Relaxed surfaces of PbZr2O2 (I4/mmm)

Miller indices refer to the conventional cell with roughly a = 3.7 Å, c = 12.1 Å. A slab's termination, or an adsorbate's site, needn't be the most stable one. Unless it was free, the lattice is the bulk crystal's, which may come from another functional.

A (103) slab (6 O, 3 Pb and 6 Zr atoms), relaxed in RPBE:
15
Lattice="3.7375 0 0 -1.8688 8.2656 0 0 0 21.866" pbc="T T F"
O 1.869 2.216 7.588
Pb 1.869 5.807 7.767
Zr 0 3.069 8.288
Zr 1.869 0.177 8.364
O 0 0.929 8.883
O 0 8.029 10.371
Zr 0 5.775 10.642
Pb 1.869 3.196 10.933
Zr 0 0.616 11.224
O 1.869 6.628 11.495
O 0 5.462 12.983
Zr 1.869 6.214 13.502
Zr 0 3.322 13.578
Pb 1.869 0.584 14.099
O 1.869 4.176 14.278

A (103) slab with H added as an adsorbate (1 H, 12 O, 6 Pb and 12 Zr atoms), relaxed in RPBE with the first 16 atoms held:
31
Lattice="7.475 0 0 -1.8688 8.2656 0 0 0 21.866" pbc="T T F"
O 1.869 2.216 6.338
O 5.606 2.216 6.338
Pb 1.869 5.807 6.517
Pb 5.606 5.807 6.517
Zr 0 3.069 7.038
Zr 3.738 3.069 7.038
Zr 1.869 0.177 7.114
Zr 5.606 0.177 7.114
O 0 0.929 7.633
O 3.738 0.929 7.633
O 0 8.029 9.121
O 3.738 8.029 9.121
Zr 0 5.775 9.392
Zr 3.738 5.775 9.392
Pb 1.869 3.196 9.683
Pb 5.606 3.196 9.683
Zr 3.746 0.574 9.942
Zr -0.007 0.598 9.97
O 1.868 6.623 10.291
O 5.611 6.632 10.285
O 0.003 5.289 11.474
O 3.736 5.558 11.928
Zr 3.74 3.441 12.302
Zr 1.732 6.19 12.348
Zr 5.743 6.185 12.335
Zr -0.006 3.296 12.393
Pb 1.912 0.73 12.701
Pb 5.645 0.611 12.851
O 5.631 4.156 13.049
O 1.838 4.146 13.053
H -0.006 6.27 13.602

A (103) slab with H added as an adsorbate (1 H, 12 O, 6 Pb and 12 Zr atoms), relaxed in RPBE with the first 16 atoms held:
31
Lattice="7.475 0 0 -1.8688 8.2656 0 0 0 21.866" pbc="T T F"
O 1.869 2.216 6.338
O 5.606 2.216 6.338
Pb 1.869 5.807 6.517
Pb 5.606 5.807 6.517
Zr 0 3.069 7.038
Zr 3.738 3.069 7.038
Zr 1.869 0.177 7.114
Zr 5.606 0.177 7.114
O 0 0.929 7.633
O 3.738 0.929 7.633
O 0 8.029 9.121
O 3.738 8.029 9.121
Zr 0 5.775 9.392
Zr 3.738 5.775 9.392
Pb 1.869 3.196 9.683
Pb 5.606 3.196 9.683
Zr 3.737 0.614 9.945
Zr 0.002 0.627 9.979
O 1.859 6.634 10.226
O 5.617 6.643 10.222
O 3.739 5.53 11.711
O -0.003 5.472 11.766
Zr 1.863 6.251 12.245
Zr 5.611 6.269 12.245
Zr 3.739 3.395 12.313
Zr -0.005 3.391 12.644
Pb 1.903 0.626 12.863
Pb 5.576 0.625 12.863
O 1.927 4.254 13.061
O 5.546 4.257 13.059
H -0.001 2.729 14.383

A (103) slab with OH added as an adsorbate (1 H, 13 O, 6 Pb and 12 Zr atoms), relaxed in RPBE with the first 16 atoms held:
32
Lattice="7.475 0 0 -1.8688 8.2656 0 0 0 21.866" pbc="T T F"
O 1.869 2.216 6.338
O 5.606 2.216 6.338
Pb 1.869 5.807 6.517
Pb 5.606 5.807 6.517
Zr 0 3.069 7.038
Zr 3.738 3.069 7.038
Zr 1.869 0.177 7.114
Zr 5.606 0.177 7.114
O 0 0.929 7.633
O 3.738 0.929 7.633
O 0 8.029 9.121
O 3.738 8.029 9.121
Zr 0 5.775 9.392
Zr 3.738 5.775 9.392
Pb 1.869 3.196 9.683
Pb 5.606 3.196 9.683
Zr 0.004 0.618 9.942
Zr 3.734 0.641 9.955
O 1.843 6.641 10.235
O 5.631 6.651 10.237
O 3.736 5.563 11.7
O -0.004 5.436 11.875
Zr 3.738 3.411 12.287
Zr 1.861 6.269 12.25
Zr 5.607 6.275 12.257
Pb 1.886 0.642 12.84
Pb 5.602 0.643 12.85
Zr 0.001 3.474 13.02
O 1.976 4.286 13.109
O 5.488 4.295 13.121
O 0.007 3.295 14.959
H 6.756 3.077 15.563

A (103) slab with OH added as an adsorbate (1 H, 13 O, 6 Pb and 12 Zr atoms), relaxed in RPBE with the first 16 atoms held:
32
Lattice="7.475 0 0 -1.8688 8.2656 0 0 0 21.866" pbc="T T F"
O 1.869 2.216 6.338
O 5.606 2.216 6.338
Pb 1.869 5.807 6.517
Pb 5.606 5.807 6.517
Zr 0 3.069 7.038
Zr 3.738 3.069 7.038
Zr 1.869 0.177 7.114
Zr 5.606 0.177 7.114
O 0 0.929 7.633
O 3.738 0.929 7.633
O 0 8.029 9.121
O 3.738 8.029 9.121
Zr 0 5.775 9.392
Zr 3.738 5.775 9.392
Pb 1.869 3.196 9.683
Pb 5.606 3.196 9.683
Zr 3.748 0.578 9.934
Zr -0.006 0.593 9.957
O 1.87 6.622 10.291
O 5.609 6.634 10.286
O -0.003 5.397 11.539
O 3.738 5.599 11.908
Zr -0.011 3.362 12.341
Zr 3.747 3.474 12.295
Zr 1.769 6.246 12.361
Zr 5.701 6.246 12.356
Pb 1.928 0.909 12.507
Pb 5.657 0.643 12.861
O 1.848 4.218 13.024
O 5.616 4.203 13.029
O -0.015 6.357 13.833
H -0.026 6.961 14.591

A (103) slab (12 O, 6 Pb and 12 Zr atoms), relaxed in RPBE with the first 16 atoms held:
30
Lattice="7.475 0 0 -1.8688 8.2656 0 0 0 21.866" pbc="T T F"
O 1.869 2.216 6.338
O 5.606 2.216 6.338
Pb 1.869 5.807 6.517
Pb 5.606 5.807 6.517
Zr 0 3.069 7.038
Zr 3.738 3.069 7.038
Zr 1.869 0.177 7.114
Zr 5.606 0.177 7.114
O 0 0.929 7.633
O 3.738 0.929 7.633
O 0 8.029 9.121
O 3.738 8.029 9.121
Zr 0 5.775 9.392
Zr 3.738 5.775 9.392
Pb 1.869 3.196 9.683
Pb 5.606 3.196 9.683
Zr 0 0.61 9.966
Zr 3.738 0.626 9.978
O 1.869 6.622 10.238
O 5.607 6.621 10.242
O 0 5.463 11.736
O 3.737 5.465 11.738
Zr 1.868 6.21 12.246
Zr 0 3.324 12.311
Zr 3.736 3.322 12.309
Zr 5.606 6.206 12.253
Pb 1.868 0.569 12.888
Pb 5.61 0.571 12.888
O 1.866 4.166 13.014
O 5.608 4.168 13.016

A (316) slab (22 O, 11 Pb and 22 Zr atoms), relaxed in r2SCAN:
55
Lattice="8.3593 0 0 -1.8434 9.6806 0 0 0 25.2269" pbc="T T F"
O 3.117 4.161 6.985
O 5.37 6.586 7.403
O 2.263 1.805 7.607
Zr 4.174 2.58 7.829
Zr 3.504 5.968 7.779
Pb 3.03 9.248 7.758
Pb 0.607 6.592 8.445
Zr 1.561 3.56 8.548
O 6.525 9.169 8.467
Zr 1.977 0.11 8.716
Zr 6.042 7.26 9.079
Pb 6.663 3.912 9.335
Zr 7.216 0.788 9.62
O 0.779 1.665 9.608
O 4.186 6.375 9.716
Pb 4.241 1.334 10.61
O 1.732 3.788 10.646
Zr 3.751 4.485 10.635
Zr 2.964 7.868 10.603
O 5.003 8.628 10.607
Zr 0.452 5.335 11.525
O 2.498 6.037 11.632
Pb 0.004 8.497 11.583
O 7.632 1.183 11.655
Zr 1.294 1.93 11.655
Zr 6.389 2.771 12.499
O 0.087 3.461 12.567
Pb 5.916 5.865 12.613
O 3.385 8.268 12.66
Zr 5.443 8.959 12.728
Zr 4.022 0.119 13.572
O 6.043 0.865 13.572
Pb 3.468 3.233 13.644
O 0.975 5.692 13.595
Zr 3.021 6.394 13.702
Pb 1.075 0.715 14.617
O 6.828 3.101 14.62
Zr 0.508 3.861 14.624
Zr -0.279 7.244 14.592
O 1.74 7.942 14.581
O -0.714 5.354 15.51
O 4.537 0.384 15.619
Zr 6.459 1.26 15.607
Pb 5.169 7.817 15.892
Zr 5.79 4.47 16.148
Zr 3.338 1.939 16.511
Zr 1.912 8.169 16.679
O 5.307 2.56 16.759
Pb 2.865 5.137 16.782
Zr -0.031 5.761 17.448
Zr -0.702 9.149 17.398
Pb 0.443 2.481 17.469
O 3.053 0.243 17.62
O 6.462 5.143 17.824
O 0.355 7.568 18.242

A (112) slab (12 O, 6 Pb and 12 Zr atoms), relaxed in r2SCAN:
30
Lattice="5.2186 0 0 0 6.5302 0 0 0 28.4328" pbc="T T F"
Zr 0 3.893 8.007
Pb 2.609 5.504 8.109
O 1.234 2.211 8.176
O 3.984 2.211 8.176
Zr 0 0.714 8.948
Zr 2.609 2.592 9.635
O 1.281 1.174 10.626
O 3.938 1.174 10.626
Pb 0 4.45 10.755
Zr 2.609 6.18 11.38
Zr 0 1.722 12.304
Pb 2.609 3.419 12.933
O 1.304 0.168 13.032
O 3.915 0.168 13.032
Zr 0 5.07 13.739
Zr 2.609 0.692 14.694
O 1.305 5.594 15.401
O 3.913 5.594 15.401
Pb 0 2.343 15.5
Zr 2.609 4.04 16.128
Zr 0 6.112 17.052
Pb 2.609 1.312 17.678
O 1.329 4.588 17.807
O 3.89 4.588 17.807
Zr 0 3.17 18.798
Zr 2.609 5.049 19.485
Pb 0 0.258 20.324
O 1.375 3.551 20.257
O 3.844 3.551 20.257
Zr 2.609 1.869 20.426

A (215) slab (16 O, 8 Pb and 16 Zr atoms), relaxed in r2SCAN:
40
Lattice="8.2514 0 0 -4.1257 7.2703 0 0 0 25.2448" pbc="T T F"
O 2.363 5.38 7.505
Pb 1.418 1.85 7.731
Zr 3.725 3.788 7.909
O 4.836 5.569 8.178
Zr 3.388 7.01 8.384
Zr 0.817 4.893 8.822
O -0.726 6.296 8.773
Pb 6.638 2.761 8.866
Zr 4.093 0.807 9.64
O 1.651 6.784 9.552
Zr -2.346 5.736 9.941
O 4.145 6.988 10.318
Pb 3.252 3.74 10.691
O 2.475 0.294 10.946
Zr 0.79 1.694 10.924
O 4.924 0.829 11.615
Zr 2.435 6.614 11.637
Pb -0.033 4.608 11.809
O 7.421 1.262 12.279
Zr 5.812 2.691 12.271
Zr 3.264 0.34 12.974
O 1.656 1.769 12.965
Pb 4.984 5.694 13.436
O 4.152 2.202 13.63
Zr 2.516 3.687 13.608
Zr 0.035 1.337 14.321
O 6.602 2.737 14.299
Pb 1.699 6.561 14.553
O 0.806 3.314 14.927
Zr -0.955 4.565 15.304
Zr 4.984 2.224 15.605
O 3.3 3.518 15.693
Pb 2.438 0.271 16.378
Zr 4.134 5.408 16.423
O 5.677 4.005 16.472
Zr 1.563 3.291 16.861
O 0.115 4.732 17.067
Zr 1.226 6.514 17.336
Pb -0.593 1.181 17.513
O 2.588 4.921 17.74

A (217) slab (18 O, 9 Pb and 18 Zr atoms), relaxed in r2SCAN:
45
Lattice="8.2514 0 0 0.8251 8.3185 0 0 0 25.5039" pbc="T T F"
O 7.694 1.496 6.978
O 2.427 1.988 7.379
Zr 0.655 2.837 7.684
Pb 8.074 5.886 7.886
O 5.181 2.082 8.155
Zr 6.653 0.641 8.388
Pb 4.87 6.852 8.799
Zr 5.866 3.854 8.961
Zr 3.335 1.735 9.064
O 1.647 3.055 9.557
O 4.072 3.578 10.031
Zr 2.472 4.963 10.072
Pb 1.821 8.048 10.142
Zr 8.249 2.678 10.899
O 6.59 4.051 10.87
Zr 7.392 6.076 11.11
O 0.806 4.747 11.336
Pb 5.808 0.776 11.382
O 3.301 5.288 11.939
Zr 4.893 3.782 12.223
Zr 4.163 7.29 12.16
O 5.753 5.833 12.475
Pb 2.475 1.994 12.752
O 8.274 6.474 13.029
Zr 0.058 0.206 13.281
Zr 1.613 5.017 13.344
O 2.475 7.019 13.565
Pb 7.394 3.213 14.122
O 4.97 7.56 14.168
Zr 6.636 6.231 14.394
Zr 4.953 1.31 14.605
O 7.437 8.256 14.634
Pb 3.955 4.26 15.362
Zr 3.304 7.345 15.432
O 0.879 0.411 15.473
O 3.304 0.934 15.947
Zr 1.616 2.254 16.44
Zr 7.336 0.134 16.542
Pb 0.906 5.455 16.705
Zr 6.549 3.348 17.116
O 8.021 1.907 17.349
Pb 5.953 6.421 17.618
Zr 4.296 1.152 17.82
O 2.524 2.001 18.125
O 5.508 2.493 18.526

A (217) slab (36 O, 18 Pb and 36 Zr atoms), relaxed in r2SCAN:
90
Lattice="8.3593 0 0 -1.629 16.4222 0 0 0 25.6884" pbc="T T F"
Pb 0.332 0.496 7.474
O 4.315 3.005 7.733
O 3.368 11.255 7.804
Zr 3.059 1.414 8.238
O 4.931 0.537 8.327
O 4.082 8.805 8.311
Pb -0.262 11.491 8.267
Zr 6.169 2.192 8.398
Pb 0.714 3.598 8.368
Zr 2.107 9.634 8.383
Zr 5.218 10.532 8.422
O 5.084 6.144 8.85
O 4.209 14.35 8.924
Zr 3.76 4.503 9.154
Zr 2.854 12.742 9.232
Pb 1.49 6.746 9.513
Zr 6.148 13.82 9.54
Zr 6.974 5.534 9.579
Pb 0.718 14.88 9.647
O 5.809 3.816 9.652
O 4.934 12.083 9.688
Zr 4.542 7.753 10.075
Zr 3.724 15.966 10.13
O 5.72 9.608 10.189
O 6.501 1.407 10.282
Zr 0.206 0.844 10.622
Zr -0.598 9.088 10.625
O 6.611 7.282 10.699
O 5.753 15.475 10.811
Pb 3.167 1.987 11.039
Pb 2.381 10.224 11.111
O 6.554 13.101 11.436
O 7.344 4.871 11.487
Zr 6.09 3.058 11.729
Zr 1.064 4.272 11.727
Zr 5.277 11.29 11.721
Zr 0.251 12.494 11.735
O -0.135 2.463 11.99
O -0.94 10.679 11.966
Pb 3.994 5.43 12.118
Pb 3.19 13.649 12.213
O -0.07 8.274 12.529
O 0.731 0.043 12.557
Zr 6.986 6.546 12.839
Zr 1.988 7.62 12.822
Zr 1.159 15.821 12.85
Zr 6.157 14.747 12.866
O 0.683 5.901 13.132
O -0.144 14.092 13.159
Pb 4.955 8.718 13.476
Pb 5.78 0.515 13.57
O 1.55 3.482 13.698
O 0.726 11.687 13.722
Zr 0.35 1.672 13.961
Zr 3.683 2.887 13.96
Zr -0.466 9.873 13.953
Zr 2.867 11.077 13.967
O 2.43 1.074 14.201
O 1.591 9.266 14.252
Pb 6.606 3.958 14.649
Pb 5.764 12.143 14.577
O 2.392 6.892 14.877
O 1.534 15.084 14.99
Zr 1.209 5.101 15.066
Zr 0.383 13.279 15.064
O 3.273 4.538 15.407
O 2.425 12.759 15.499
Zr 4.421 6.4 15.559
Zr 3.603 14.614 15.613
O 3.965 2.128 16.037
Pb 7.427 7.487 16.042
O 3.211 10.284 16
Zr 2.799 0.41 16.109
Zr 1.996 8.547 16.148
Pb 6.655 15.621 16.175
Zr 6.014 1.442 16.534
Zr 5.291 9.625 16.456
O 3.936 8.016 16.764
O 3.061 16.222 16.839
Pb 0.701 2.346 17.32
Zr 3.605 3.753 17.291
Zr 2.927 11.835 17.267
Zr 6.038 12.733 17.305
O 4.843 5.408 17.361
Pb 0.047 10.876 17.422
O 4.063 13.562 17.377
Zr 6.714 4.531 17.45
O 4.777 11.112 17.884
O 5.458 2.939 17.956
Pb 1.082 5.449 18.215

A (219) slab (20 O, 10 Pb and 20 Zr atoms), relaxed in r2SCAN:
50
Lattice="8.2514 0 0 -2.4754 9.5386 0 0 0 24.839" pbc="T T F"
Pb 1.474 2.574 7.524
O -0.971 7.08 7.479
O 1.516 7.619 7.883
Zr -0.101 8.94 7.877
Zr 0.571 5.714 8.038
Pb 6.405 3.7 8.444
O 4.254 8.341 8.463
Zr 7.482 0.743 8.941
Zr 5.738 6.893 8.943
O -1.637 8.927 9.172
Pb 3.342 5.003 9.554
O 0.875 9.518 9.58
Zr 2.569 8.135 9.662
Zr 4.084 1.982 9.887
O 5.734 0.654 10.087
O -0.01 1.278 10.763
Zr 0.847 3.274 10.767
Pb 0.058 6.347 10.809
O 2.473 1.913 11.234
Zr -0.812 9.392 11.183
O 4.941 2.604 11.711
Zr 5.765 4.605 11.662
Pb 4.884 7.685 11.86
Zr 6.567 1.239 12.146
O -0.836 3.274 12.149
O 1.661 3.89 12.69
Zr 2.51 5.925 12.693
Pb 1.717 9.018 12.979
O 4.135 4.56 13.128
Zr 3.311 2.559 13.177
O 6.603 5.251 13.606
Zr -0.838 7.311 13.656
Pb 0.767 0.817 14.03
Zr -0.022 3.89 14.072
O 0.835 5.886 14.076
O 3.343 6.51 14.752
Zr 4.992 5.183 14.953
Zr 4.032 8.568 15.177
Pb 5.734 2.161 15.285
O 5.726 7.185 15.259
O -0.013 7.775 15.667
Zr 3.339 0.271 15.896
Zr 1.594 6.421 15.898
Pb 2.672 3.464 16.395
O 2.347 8.361 16.376
Zr 0.254 1.45 16.801
Zr -1.549 7.762 16.963
O 5.085 9.083 16.956
Pb -0.649 4.59 17.315
O 1.797 0.084 17.36

A (101) slab (16 O, 8 Pb and 16 Zr atoms), relaxed in r2SCAN:
40
Lattice="6.5302 0 0 2.0852 7.0795 0 0 0 29.1057" pbc="T T F"
Pb 6.312 0.039 7.841
O 4.433 4.452 8.393
O 3.151 1.013 8.491
Zr 5.697 6.064 8.787
Zr 4.677 2.43 8.859
Zr 1.65 1.385 9.901
Zr 2.762 5.012 9.863
O 3.063 2.959 10.11
O 4.268 6.431 10.265
Pb 6.534 3.846 10.942
Pb 5.465 0.313 11.034
O 2.27 1.254 11.949
O 3.299 4.804 11.936
Zr 3.853 2.722 12.264
Zr 4.923 6.233 12.333
Zr 0.667 1.73 13.344
Zr 1.697 5.268 13.328
O 2.183 3.207 13.655
O 3.247 6.737 13.671
Pb 4.454 0.639 14.546
Pb 5.479 4.129 14.559
O 2.241 5.111 15.435
O 1.219 1.561 15.45
Zr 2.735 3.039 15.762
Zr 3.79 6.58 15.778
Zr 6.079 2.046 16.842
Zr 7.095 5.615 16.772
O 1.132 3.514 17.156
O 2.188 7.044 17.17
Pb 4.468 4.456 18.072
Pb 3.399 0.922 18.163
O 7.75 5.417 18.841
O 6.869 1.809 18.996
Zr 1.753 3.383 19.205
Zr 2.725 6.835 19.243
Zr 5.256 2.338 20.247
Zr 6.321 5.784 20.318
O 6.782 3.755 20.614
O 5.5 0.316 20.713
Pb 3.621 4.729 21.265

A (305) slab (40 O, 20 Pb and 40 Zr atoms), relaxed in r2SCAN:
100
Lattice="7.3803 0 0 -1.8451 20.1897 0 0 0 25.9413" pbc="T T F"
O 1.848 16.586 7.82
O 5.54 16.313 7.881
Pb 5.539 19.796 7.853
Zr -0.001 8.51 8.076
Zr 3.692 8.493 8.087
Pb 1.843 6.015 8.212
Pb 5.539 6.014 8.216
O 1.849 9.416 8.191
O 5.532 9.423 8.19
Zr -0.035 17.365 8.403
Zr 3.735 17.359 8.383
O 1.844 2.667 8.925
O 5.536 2.671 8.926
Zr 1.848 14.718 9.209
Zr 5.538 14.672 9.214
Zr 0.003 3.701 9.39
Zr 3.688 3.655 9.444
Pb 0.03 12.271 9.501
Pb 3.666 12.273 9.505
O 0.007 15.618 9.506
O 3.689 15.626 9.504
Zr 1.782 0.925 10.034
Zr 5.601 0.929 10.025
O -0.002 8.856 10.057
O 3.693 8.861 10.066
O 3.69 1.679 10.422
Zr 1.845 9.893 10.464
Zr 5.536 9.912 10.461
O 0.002 1.85 10.592
Pb 1.85 18.565 10.593
Pb 5.545 18.496 10.737
Zr 0 6.868 10.977
Zr 3.689 6.875 11
O 1.848 15.09 11.229
O 5.537 15.082 11.229
O 1.839 7.928 11.522
O 5.54 7.933 11.514
Zr 0.01 16.161 11.739
Zr 3.684 16.173 11.722
Pb 1.872 4.457 11.802
Pb 5.507 4.457 11.805
O 1.84 1.026 12.182
O 5.542 1.026 12.166
Zr 1.855 13.196 12.284
Zr 5.527 13.201 12.303
Zr 3.685 2.03 12.683
Zr 0.01 2.045 12.776
O 0.002 14.12 12.751
O 3.691 14.169 12.776
Pb -0.003 10.645 12.978
Pb 3.693 10.654 12.963
O 0 7.13 13.166
O 3.688 7.179 13.19
Zr 3.681 19.254 13.165
Zr 0.006 19.269 13.258
Zr 5.543 8.098 13.638
Zr 1.835 8.104 13.657
O -0.007 0.083 13.775
O 3.695 0.084 13.76
Pb 1.819 16.842 14.139
Pb 5.564 16.842 14.136
Zr 0.006 5.126 14.219
Zr 3.68 5.138 14.203
O 1.852 13.371 14.419
O 5.53 13.366 14.427
O 1.842 6.209 14.712
O 5.533 6.217 14.713
Zr 0.001 14.424 14.942
Zr 3.69 14.431 14.964
Pb 5.525 2.803 15.204
Pb 1.84 2.734 15.349
O 3.688 19.449 15.349
Zr 1.845 11.407 15.477
Zr 5.535 11.387 15.48
O 0 19.62 15.519
Zr 3.754 0.184 15.907
Zr 7.315 0.181 15.916
O -0.003 12.438 15.875
O 3.693 12.443 15.885
O 0.001 5.674 16.437
O 3.683 5.681 16.435
Pb 0.025 9.026 16.436
Pb 3.66 9.028 16.441
Zr 0.002 17.644 16.497
Zr 3.687 17.598 16.551
Zr 1.842 6.581 16.732
Zr 5.532 6.627 16.727
O 1.846 18.633 17.016
O 5.534 18.629 17.016
Zr 3.725 3.935 17.538
Zr -0.045 3.94 17.558
Pb 1.848 15.284 17.729
Pb 5.532 15.285 17.726
O 1.841 11.884 17.751
O 5.538 11.876 17.752
Zr -0.001 12.807 17.855
Zr 3.691 12.789 17.866
Pb 5.531 1.504 18.088
O 1.842 4.713 18.121
O 5.53 4.986 18.06
